Relaxed structures from a DFT study of an O vacancy near the interface of amorphous HfO2 on amorphous InGaZnO4

They can include metastable forms and reference structures, such as a clean host or a free molecule. Learned potentials proposed many of the starting structures, and made any amorphous part.

A reaction's end (Ga20HHf40In20O159Zn20, charge +1), relaxed in r2SCAN:
260
Lattice="11 0 0 0 11 0 0 0 26.3517" pbc="T T T"
O 7.923 1.192 0.091
O 6.078 8.47 0.114
In 1.731 9.406 0.242
O 5.24 0.144 0.447
O 4.415 5.76 0.392
O 3.462 8.364 0.635
Ga 0.863 4.39 0.682
O 10.395 5.639 0.845
Zn 5.284 2.089 0.877
In 9.682 2.115 0.938
O 0.22 8.031 1.166
Zn 6.958 7.464 1.533
O 7.692 9.876 1.513
O 7.203 5.41 1.641
In 4.923 9.636 1.822
In 1.997 1.12 1.912
O 0.73 2.843 1.937
In 9.715 9.541 1.889
O 1.847 5.427 1.967
O 0.816 10.369 1.957
Zn 7.354 0.677 2.11
O 3.67 2.342 2.068
In 3.655 6.675 2.082
Ga 9.021 5.536 2.173
O 8.742 7.453 2.286
O 6.38 2.34 2.513
Ga 0.703 6.856 2.529
O 9.229 3.696 2.618
O 9.313 0.933 2.755
O 5.349 7.776 2.758
O 3.348 10.618 2.841
Zn 3.023 3.942 2.854
Zn 6.318 4.216 2.927
O 2.102 7.893 3.112
O 5.947 10.837 3.41
Zn 4.695 1.365 3.495
O 4.637 5.001 3.473
Ga 1.85 9.713 3.518
O 10.482 5.976 3.622
In 0.112 3.875 3.744
O 10.192 9.249 3.939
Zn 8.399 2.407 3.965
O 1.382 0.608 4.284
O 1.985 4 4.519
O 7.631 5.888 4.494
In 9.022 7.56 4.514
In 5.687 6.966 4.65
In 10.318 0.261 4.679
Ga 6.857 10.257 4.863
O 7.008 3.213 5.046
O 3.606 6.673 5.117
O 7.146 8.494 5.052
O 4.035 2.298 5.174
O 10.234 2.602 5.155
O 8.269 0.485 5.291
O 2.04 9.309 5.404
In 3.698 4.585 5.56
Ga 7.301 4.783 5.931
H 1.29 9.79 5.886
Zn 5.687 2.133 6.029
In 2.549 0.926 6.07
Ga 2.871 7.847 6.249
O 5.989 0.057 6.302
O 5.643 5.496 6.372
O 9.742 7.326 6.501
O 0.009 10.416 6.537
Ga 10.682 2.968 6.909
O 4.491 8.537 6.872
Ga 7.765 0.828 7.089
Zn 0.099 8.523 7.098
Ga 4.53 10.354 7.301
O 1.079 1.831 7.505
O 0.062 4.649 7.537
O 8.322 4.756 7.459
O 1.64 7.295 7.459
O 3.248 4.321 7.605
O 9.277 2.025 7.725
O 6.542 2.138 7.739
Ga 9.718 5.943 7.651
Zn 5.448 7.015 7.662
Zn 1.747 5.474 8.189
O 8.434 10.505 8.162
In 10.448 0.287 8.412
O 7.089 7.248 8.645
In 7.901 3.262 8.947
O 0.364 9.385 8.944
O 5.436 10.356 8.933
Zn 2.063 2.159 9.104
Ga 4.43 4.293 9.083
O 4.513 6.199 9.208
In 7.278 9.197 9.212
Zn 5.537 1.25 9.448
O 10.06 6.623 9.395
O 3.977 2.516 9.496
O 6.175 4.317 9.946
O 3.529 8.675 9.994
Ga 1.917 9.516 10.034
O 2.14 5.492 10.183
Ga 10.506 8.281 10.175
O 2.144 0.283 10.255
O 7.218 1.762 10.295
O 10.134 0.895 10.369
In 6.35 6.476 10.495
Ga 3.279 6.898 10.497
O 8.953 3.87 10.659
O 8.977 9.113 10.706
Ga 9.555 5.588 10.85
O 1.422 2.661 10.883
O 6.299 8.694 11.037
O 1.145 8.114 11.072
Ga 4.765 9.764 11.057
O 5.037 0.563 11.335
In 8.403 0.456 11.364
Zn 0.65 0.742 11.589
In 3.414 1.781 11.556
Ga 1.661 4.337 11.634
Zn 6.753 3.179 11.684
O 8.122 6.391 11.652
O 10.933 5.116 11.943
O 4.596 6.621 11.859
O 3.51 3.878 12.008
In 9.729 3.189 12.552
O 0.23 10.035 12.589
In 8.457 8.409 12.679
O 3.999 9.309 12.707
O 7.913 2.06 12.887
Ga 4.479 5.103 12.875
Ga 0.952 8.391 13.023
O 6.185 4.399 13.121
O 7.996 10.451 13.098
O 10.789 1.603 13.227
O 2.624 1.008 13.306
O 10.311 7.478 13.332
O 1.932 6.751 13.412
Zn 5.351 8.158 13.378
O 1.262 3.938 13.572
Zn 7.669 5.729 13.709
O 7.042 7.541 13.844
O 9.348 4.616 14.012
Zn 10.286 10.765 14.018
Hf 0.21 5.712 14.114
Zn 3.247 10.305 14.149
Hf 1.47 2.148 14.483
Hf 7.417 0.954 14.654
O 4.23 5.504 14.668
O 1.771 8.874 14.755
O 5.657 2.255 15.099
Hf 2.942 7.148 15.233
O 4.65 8.229 15.266
Hf 5.622 4.229 15.43
O 8.982 10.901 15.431
O 0.688 0.36 15.529
O 8.454 2.38 15.701
O 7.303 5.192 15.671
O 6.075 10.829 15.725
O 2.918 2.65 15.84
O 1.633 5.658 15.805
O 0.117 2.844 15.908
O 10.19 6.039 15.891
O 3.339 10.736 16.035
Hf 9.171 4.295 16.205
Hf 4.526 1.251 16.542
Hf 10.024 1.211 16.585
Hf 5.808 9.027 16.727
Hf 1.291 9.763 16.727
O 7.51 8.09 16.909
O 2.382 7.87 17.112
O 10.784 8.289 17.128
O 5.346 4.312 17.35
Hf 0.588 6.442 17.432
Hf 1.776 3.393 17.472
O 10.883 4.373 17.639
O 10.493 10.644 17.827
O 5.072 7.421 17.879
O 5.866 1.502 18.032
O 8.296 4.665 17.961
Hf 6.746 6.143 18.149
Hf 9.031 8.8 18.132
O 9.332 2.039 18.287
O 3.47 2.295 18.258
O 2.263 10.3 18.342
O 2.114 5.18 18.537
O 5.11 9.954 18.474
O 1.023 2.017 18.636
O 7.978 10.459 18.569
Hf 3.551 8.536 18.992
Hf 5.216 3.241 19.153
O 8.111 7.231 19.187
Hf 9.844 3.838 19.307
O 10.601 6.163 19.306
Hf 9.675 0.479 19.636
Hf 6.327 0.286 19.733
Hf 2.56 0.88 19.678
O 5.85 5.33 19.699
O 1.677 7.815 19.674
O 9.984 8.94 19.973
O 6.856 2.55 20.152
O 4.571 1.319 20.362
Hf 1.403 5.809 20.364
O 8.652 4.844 20.534
O 0.517 0.205 20.603
O 4.282 7.643 20.63
O 3.01 9.97 20.599
O 9.714 2.255 20.733
O 0.443 4.08 20.721
O 4.159 3.875 20.773
O 8.123 0.228 20.929
Hf 9.276 6.765 20.896
Hf 0.806 9.161 21.023
O 2.277 2.032 21.381
O 5.998 9.969 21.421
Hf 4.699 5.77 21.569
Hf 7.551 3.595 21.713
O 0.184 7.07 21.738
Hf 0.387 2.285 21.87
O 7.918 7.896 21.851
O 2.571 5.987 21.971
Hf 4.199 9.279 22.228
Hf 4.142 2.383 22.303
O 6.537 5.263 22.272
Hf 7.909 9.838 22.396
O 2.089 8.745 22.594
O 10.079 9.593 22.571
O 4.059 0.287 22.823
O 6.189 2.485 22.867
O 8.984 5.713 22.851
O 5.096 7.449 23.059
O 8.787 2.917 23.18
O 4.168 4.341 23.184
Hf 1.554 7.013 23.434
O 0.619 0.862 23.454
O 0.461 3.448 23.51
Hf 7.28 6.789 23.546
O 8.546 0.176 24.039
O 7.243 8.839 24.114
O 3.282 2.175 24.293
Hf 9.73 4.468 24.29
Hf 10.427 10.445 24.368
Hf 7.378 2.061 24.534
O 3.997 9.333 24.472
O 6.158 0.392 24.566
O 0.124 6.07 24.589
O 2.982 6.403 24.687
Hf 4.163 0.297 24.849
O 5.909 5.926 24.85
O 0.646 8.677 24.898
Hf 1.23 2.103 24.992
Hf 3.996 4.413 25.14
O 8.502 6.487 25.25
Hf 4.612 7.499 25.264
O 8.213 3.742 25.456
O 5.592 3.16 25.681
Hf 7.306 10.101 25.791
O 10.871 0.795 25.948
O 10.727 3.355 25.898
Hf 10.184 7.32 25.862
O 9.333 9.304 25.903
O 2.249 3.766 25.975
O 2.436 0.438 26.127
Zn 6.829 4.874 26.19

A reaction's end (Ga20HHf40In20O159Zn20, charge +1), relaxed in r2SCAN:
260
Lattice="11 0 0 0 11 0 0 0 26.3517" pbc="T T T"
O 7.871 1.049 0.064
O 6.05 8.411 0.103
In 1.726 9.324 0.223
O 4.392 5.706 0.429
O 5.188 0.092 0.465
Ga 0.88 4.355 0.712
O 3.433 8.269 0.669
In 9.532 2.171 0.872
O 10.386 5.605 0.888
Zn 5.231 2.028 0.971
O 0.222 7.962 1.13
O 7.64 9.772 1.535
Zn 6.989 7.514 1.576
O 7.191 5.44 1.668
In 4.845 9.567 1.81
O 0.746 10.3 1.846
In 1.886 1.054 1.874
In 9.706 9.55 1.857
O 0.769 2.86 1.982
O 1.85 5.383 1.997
Zn 7.261 0.591 2.061
O 3.661 2.17 2.187
Ga 9.002 5.518 2.229
In 3.639 6.611 2.174
O 8.784 7.455 2.326
O 6.593 2.419 2.362
Ga 0.66 6.787 2.498
O 9.226 3.673 2.635
O 9.235 0.897 2.661
Zn 6.169 4.222 2.817
O 5.359 7.742 2.769
O 3.208 10.466 2.815
Zn 2.951 3.791 2.886
O 1.989 7.84 3.184
O 5.854 10.846 3.405
O 4.524 4.898 3.472
Ga 1.64 9.64 3.575
Zn 4.258 0.957 3.68
O 10.468 5.932 3.653
Zn 8.127 2.451 3.801
In 0.101 3.844 3.78
O 10.319 9.29 3.934
O 1.204 0.618 4.064
O 7.673 5.94 4.532
In 9.112 7.594 4.526
In 10.171 0.369 4.583
O 1.998 3.978 4.59
In 5.801 7.093 4.701
Ga 6.809 10.33 4.862
O 3.7 6.809 4.986
O 7.251 8.597 5.018
O 6.808 3.208 5.063
O 8.163 0.609 5.245
O 10.236 2.617 5.197
O 3.754 1.729 5.383
O 2.154 9.51 5.465
In 3.645 4.784 5.555
Ga 7.274 4.764 5.896
In 2.009 0.665 6.012
Zn 5.462 2.116 6.056
Ga 2.982 8.002 6.127
O 5.644 5.553 6.342
O 5.959 0.046 6.358
O 9.901 7.503 6.485
O 10.984 10.727 6.49
O 4.667 8.489 6.832
Zn 0.377 8.786 6.797
Ga 10.676 3.039 6.931
Ga 7.744 0.937 7.074
O 1.771 7.386 7.344
O 8.361 4.851 7.39
O 0.099 4.738 7.477
Ga 4.756 10.19 7.487
O 1.064 1.897 7.577
O 3.287 4.426 7.589
Ga 9.775 6.06 7.564
H 3.318 10.91 7.57
O 9.241 2.125 7.741
O 6.489 2.212 7.714
Zn 5.54 6.969 7.702
Zn 1.773 5.598 8.143
O 8.442 10.582 8.107
In 10.414 0.367 8.434
O 7.168 7.261 8.68
O 0.496 9.487 8.846
In 7.881 3.384 8.913
Zn 2.084 2.241 9.127
Ga 4.409 4.381 9.117
O 5.641 10.381 9.07
O 4.546 6.28 9.242
In 7.459 9.195 9.245
O 10.151 6.658 9.339
Zn 5.568 1.339 9.462
O 3.993 2.591 9.504
O 6.184 4.391 9.949
Ga 10.654 8.318 10.038
O 3.639 8.776 9.98
Ga 2.021 9.619 9.982
O 2.205 5.535 10.151
O 2.197 0.373 10.281
O 7.248 1.872 10.277
O 10.148 0.945 10.393
In 6.373 6.533 10.539
Ga 3.283 7 10.509
O 9.008 3.931 10.612
O 9.134 9.119 10.648
Ga 9.606 5.649 10.8
O 1.432 2.724 10.904
O 1.272 8.169 11.005
O 6.431 8.732 11.088
Ga 4.898 9.828 11.079
O 5.09 0.651 11.347
In 8.398 0.568 11.371
Zn 0.68 0.771 11.592
In 3.438 1.836 11.575
Ga 1.691 4.405 11.627
O 8.178 6.427 11.635
Zn 6.772 3.251 11.687
O 10.97 5.187 11.923
O 4.606 6.697 11.873
O 3.528 3.939 12.016
In 9.778 3.242 12.509
In 8.508 8.442 12.61
O 0.3 10.061 12.58
O 4.109 9.385 12.721
O 7.935 2.123 12.887
Ga 4.493 5.173 12.879
Ga 1.002 8.412 12.994
O 6.203 4.467 13.115
O 8.048 10.488 13.06
O 10.792 1.628 13.217
O 2.646 1.047 13.317
O 10.358 7.522 13.326
O 1.971 6.774 13.388
Zn 5.425 8.217 13.421
O 1.253 3.967 13.57
Zn 7.712 5.773 13.724
O 7.122 7.59 13.839
O 9.375 4.639 13.999
Zn 10.306 10.775 13.993
Hf 0.221 5.752 14.111
Zn 3.273 10.34 14.149
Hf 1.464 2.175 14.479
Hf 7.431 0.973 14.646
O 4.245 5.524 14.68
O 1.813 8.893 14.746
O 5.666 2.268 15.077
Hf 2.966 7.17 15.234
O 4.683 8.241 15.283
Hf 5.641 4.242 15.422
O 8.995 10.91 15.407
O 0.696 0.365 15.527
O 8.455 2.383 15.711
O 7.321 5.201 15.672
O 6.098 10.839 15.725
O 2.912 2.664 15.845
O 1.636 5.695 15.79
O 0.113 2.842 15.914
O 10.196 6.046 15.897
O 3.358 10.752 16.043
Hf 9.188 4.298 16.202
Hf 4.535 1.272 16.532
Hf 10.028 1.201 16.586
Hf 1.299 9.763 16.722
Hf 5.829 9.039 16.751
O 7.517 8.075 16.914
O 2.399 7.873 17.115
O 10.801 8.283 17.13
O 5.361 4.283 17.343
Hf 0.601 6.438 17.437
Hf 1.774 3.375 17.485
O 10.886 4.364 17.645
O 10.49 10.631 17.822
O 5.083 7.409 17.884
O 5.859 1.479 18.038
O 8.303 4.645 17.959
Hf 9.038 8.777 18.135
Hf 6.744 6.126 18.156
O 9.332 2.013 18.302
O 3.469 2.284 18.264
O 2.266 10.281 18.343
O 2.116 5.169 18.537
O 5.111 9.927 18.504
O 1.022 1.991 18.636
O 7.97 10.43 18.563
Hf 3.547 8.51 19
Hf 5.217 3.219 19.158
O 8.113 7.207 19.193
Hf 9.832 3.81 19.307
O 10.589 6.145 19.311
Hf 9.665 0.446 19.643
Hf 6.314 0.256 19.746
Hf 2.559 0.853 19.68
O 5.839 5.303 19.698
O 1.664 7.788 19.672
O 9.98 8.943 19.971
O 6.845 2.511 20.162
O 4.56 1.28 20.369
Hf 1.391 5.785 20.367
O 8.633 4.801 20.54
O 0.511 0.186 20.606
O 4.267 7.604 20.643
O 2.997 9.935 20.607
O 0.437 4.046 20.71
O 9.686 2.229 20.764
O 4.159 3.838 20.785
O 8.11 0.185 20.929
Hf 9.264 6.714 20.906
Hf 0.795 9.136 21.033
O 2.271 2.006 21.379
O 5.985 9.928 21.436
Hf 4.68 5.727 21.582
Hf 7.543 3.544 21.731
O 0.169 7.034 21.744
Hf 0.382 2.25 21.868
O 7.902 7.838 21.852
O 2.555 5.943 21.979
Hf 4.181 9.229 22.243
Hf 4.126 2.341 22.315
O 6.52 5.208 22.278
Hf 7.899 9.787 22.392
O 2.081 8.696 22.597
O 10.073 9.559 22.566
O 4.027 0.229 22.832
O 6.163 2.423 22.871
O 8.97 5.659 22.864
O 5.089 7.392 23.082
O 4.155 4.294 23.203
O 8.711 2.906 23.261
O 0.607 0.824 23.447
Hf 1.536 6.968 23.445
O 0.41 3.409 23.514
Hf 7.259 6.727 23.551
O 8.516 0.12 24.017
O 7.262 8.763 24.116
O 3.263 2.127 24.292
Hf 9.696 4.426 24.343
Hf 10.401 10.423 24.367
O 3.958 9.268 24.506
O 6.122 0.303 24.56
Hf 7.307 1.995 24.573
O 0.103 6.024 24.601
O 2.957 6.341 24.699
Hf 4.125 0.243 24.856
O 5.897 5.844 24.872
O 0.614 8.632 24.882
Hf 1.203 2.074 24.993
Hf 4.007 4.348 25.168
O 8.491 6.345 25.269
Hf 4.585 7.421 25.298
O 8.253 3.593 25.625
O 5.578 3.065 25.712
Hf 7.275 10.024 25.784
O 10.795 0.818 25.92
O 10.754 3.354 25.919
Hf 10.162 7.272 25.867
O 9.308 9.252 25.909
O 2.268 3.695 26.012
O 2.381 0.389 26.105
Zn 6.881 4.848 26.213

A reaction's end (Ga20HHf40In20O159Zn20, charge +1), relaxed in r2SCAN:
260
Lattice="11 0 0 0 11 0 0 0 26.3517" pbc="T T T"
O 7.86 1.095 0.08
O 6.031 8.464 0.124
In 1.69 9.348 0.257
O 5.139 0.129 0.476
O 4.367 5.748 0.457
Ga 0.843 4.396 0.7
O 3.422 8.324 0.675
Zn 5.161 2.056 0.927
In 9.539 2.196 0.87
O 10.352 5.651 0.885
O 0.175 7.997 1.134
O 7.675 9.821 1.517
O 7.178 5.555 1.608
Zn 6.954 7.621 1.631
In 4.786 9.629 1.843
In 1.846 1.075 1.892
In 9.704 9.542 1.882
O 0.742 10.317 1.926
Zn 7.242 0.645 2.023
O 0.691 2.888 1.981
O 1.795 5.399 2.033
O 3.591 2.211 2.16
Ga 8.966 5.627 2.237
In 3.613 6.66 2.198
O 6.468 2.494 2.352
O 8.751 7.525 2.373
Ga 0.648 6.851 2.519
O 9.161 3.784 2.617
Zn 6.054 4.337 2.57
O 9.143 1.061 2.777
Zn 2.884 3.848 2.819
O 5.317 7.81 2.828
O 3.224 10.559 2.942
O 2.009 7.91 3.109
O 5.891 10.93 3.335
O 4.461 4.899 3.386
Zn 4.354 1.107 3.668
Zn 8.014 2.555 3.683
In 10.979 3.929 3.746
O 10.455 6.01 3.674
Ga 1.687 9.697 3.69
O 10.208 9.366 3.962
O 1.173 0.691 4.103
O 7.643 6.036 4.523
O 1.901 3.856 4.614
In 9.034 7.69 4.587
In 10.093 0.397 4.671
In 5.699 7.173 4.79
Ga 6.676 10.386 4.895
O 3.572 6.654 4.96
O 6.972 3.204 5.142
O 7.165 8.668 5.083
O 3.918 2.317 5.234
O 10.419 2.638 5.286
O 8.045 0.56 5.414
In 3.769 4.633 5.523
O 1.924 9.297 5.504
In 1.856 1.923 5.599
Ga 7.32 4.829 5.867
O 5.385 0.073 6.04
Zn 5.609 2.098 6.06
Ga 2.865 7.853 6.111
O 5.655 5.537 6.308
O 9.874 7.593 6.517
O 10.733 10.801 6.564
O 4.659 8.339 6.665
Zn 0.345 8.925 6.726
Ga 10.555 3.196 7.048
Ga 7.929 1 7.204
O 0.076 4.879 7.446
O 8.386 4.869 7.387
Ga 4.712 10.03 7.374
O 1.061 2.098 7.546
O 1.834 7.432 7.549
O 3.266 4.406 7.559
Ga 9.731 6.176 7.628
O 6.521 2.103 7.739
Zn 5.517 6.905 7.726
H 3.111 10.358 7.777
O 9.245 2.217 7.877
Zn 1.784 5.594 8.108
O 8.464 10.693 8.353
In 10.495 0.399 8.515
O 7.181 7.206 8.662
O 0.571 9.496 8.832
O 5.713 10.327 8.84
In 7.755 3.469 8.958
Zn 2.089 2.247 9.133
Ga 4.207 4.452 9.243
O 4.492 6.356 9.246
In 7.509 9.133 9.233
Ga 2.351 9.804 9.287
Zn 5.559 1.247 9.403
O 10.201 6.684 9.38
O 4 2.584 9.509
O 6.093 4.429 9.993
O 3.671 8.8 10.018
O 2.19 0.397 10.122
O 2.401 5.298 10.124
Ga 10.855 8.322 10.095
O 7.174 1.91 10.309
O 10.18 0.98 10.458
Ga 3.143 7.035 10.541
O 9.009 3.938 10.594
In 6.323 6.538 10.552
O 9.242 9.056 10.621
Ga 9.634 5.651 10.812
O 1.443 2.648 10.944
O 1.401 7.89 11.034
O 6.463 8.719 11.058
O 5.067 0.535 11.244
Ga 4.884 9.721 11.168
In 8.366 0.561 11.308
In 3.459 1.774 11.535
Zn 0.752 0.616 11.575
O 8.173 6.401 11.625
Zn 6.757 3.251 11.729
Ga 1.734 4.314 11.661
O 0.019 5.125 11.896
O 4.546 6.679 11.862
O 3.556 3.838 12.118
In 9.834 3.163 12.444
O 0.34 9.937 12.535
In 8.581 8.405 12.561
O 4.208 9.321 12.833
O 7.951 2.091 12.88
Ga 4.483 5.168 12.88
Ga 1.078 8.297 12.944
O 8.102 10.458 13.011
O 6.209 4.476 13.129
O 10.817 1.544 13.211
O 2.647 0.95 13.264
O 10.41 7.439 13.305
O 2.026 6.667 13.425
Zn 5.527 8.198 13.549
O 1.255 3.891 13.58
Zn 7.771 5.738 13.691
O 7.228 7.574 13.853
Zn 10.313 10.697 13.927
O 9.413 4.56 13.969
Hf 0.246 5.679 14.104
Zn 3.264 10.286 14.17
Hf 1.481 2.09 14.454
Hf 7.463 0.932 14.621
O 4.275 5.491 14.698
O 1.845 8.82 14.738
O 5.691 2.23 15.063
Hf 2.992 7.105 15.26
Hf 5.678 4.207 15.401
O 4.717 8.177 15.357
O 9.021 10.861 15.374
O 0.712 0.292 15.51
O 7.36 5.159 15.643
O 8.476 2.333 15.703
O 6.12 10.8 15.715
O 2.931 2.598 15.822
O 1.663 5.621 15.817
O 0.152 2.781 15.911
O 10.215 5.994 15.879
O 3.377 10.706 16.058
Hf 9.197 4.252 16.183
Hf 4.551 1.239 16.514
Hf 10.048 1.15 16.561
Hf 1.308 9.705 16.714
Hf 5.851 9.03 16.788
O 7.524 8.03 16.925
O 2.401 7.826 17.13
O 10.803 8.238 17.126
O 5.395 4.279 17.335
Hf 0.601 6.389 17.429
Hf 1.78 3.341 17.452
O 10.888 4.323 17.636
O 10.486 10.588 17.818
O 5.098 7.399 17.931
O 5.865 1.465 18.031
O 8.314 4.619 17.95
Hf 9.044 8.744 18.133
O 3.479 2.269 18.247
Hf 6.746 6.099 18.157
O 9.348 1.982 18.279
O 2.254 10.245 18.343
O 2.113 5.13 18.544
O 5.102 9.923 18.522
O 1.038 1.959 18.621
O 7.961 10.392 18.555
Hf 3.548 8.489 19.004
Hf 5.21 3.208 19.145
O 8.117 7.18 19.199
Hf 9.827 3.79 19.296
O 10.594 6.113 19.31
Hf 9.664 0.428 19.623
Hf 6.31 0.251 19.741
Hf 2.561 0.837 19.661
O 5.846 5.278 19.708
O 1.673 7.764 19.683
O 9.982 8.9 19.978
O 6.841 2.501 20.151
O 4.557 1.277 20.363
Hf 1.389 5.756 20.363
O 8.643 4.79 20.546
O 0.501 0.167 20.603
O 2.991 9.924 20.608
O 9.689 2.206 20.744
O 0.433 4.022 20.714
O 4.265 7.595 20.656
O 4.151 3.832 20.783
O 8.11 0.173 20.915
Hf 9.266 6.716 20.903
Hf 0.805 9.118 21.019
O 2.264 1.985 21.366
O 5.979 9.935 21.442
Hf 4.668 5.721 21.581
Hf 7.517 3.552 21.712
O 0.17 7.028 21.745
O 7.896 7.849 21.849
Hf 0.376 2.227 21.853
O 2.548 5.934 21.983
Hf 4.18 9.235 22.242
Hf 4.109 2.339 22.312
O 6.507 5.215 22.286
Hf 7.893 9.797 22.391
O 2.074 8.699 22.6
O 10.054 9.562 22.581
O 4.024 0.238 22.834
O 6.145 2.427 22.863
O 8.959 5.683 22.862
O 5.082 7.405 23.082
O 8.691 2.913 23.235
O 4.142 4.296 23.212
Hf 1.536 6.971 23.438
O 0.597 0.828 23.463
O 0.399 3.404 23.501
Hf 7.234 6.753 23.531
O 8.498 0.136 24.029
O 7.229 8.782 24.114
O 3.229 2.124 24.294
Hf 9.7 4.424 24.298
Hf 10.39 10.428 24.368
O 3.949 9.282 24.499
O 6.102 0.33 24.585
Hf 7.279 2.023 24.567
O 0.096 6.031 24.593
O 2.956 6.366 24.708
Hf 4.102 0.251 24.86
O 5.865 5.871 24.874
O 0.611 8.647 24.894
Hf 1.195 2.091 24.997
Hf 4.005 4.389 25.176
O 8.463 6.384 25.258
Hf 4.575 7.46 25.314
O 8.251 3.619 25.594
O 5.561 3.087 25.689
Hf 10.148 7.288 25.845
Hf 7.277 10.044 25.778
O 10.784 0.834 25.948
O 10.741 3.384 25.906
O 9.295 9.26 25.886
O 2.256 3.728 26.026
O 2.358 0.396 26.126
Zn 6.971 4.954 26.147
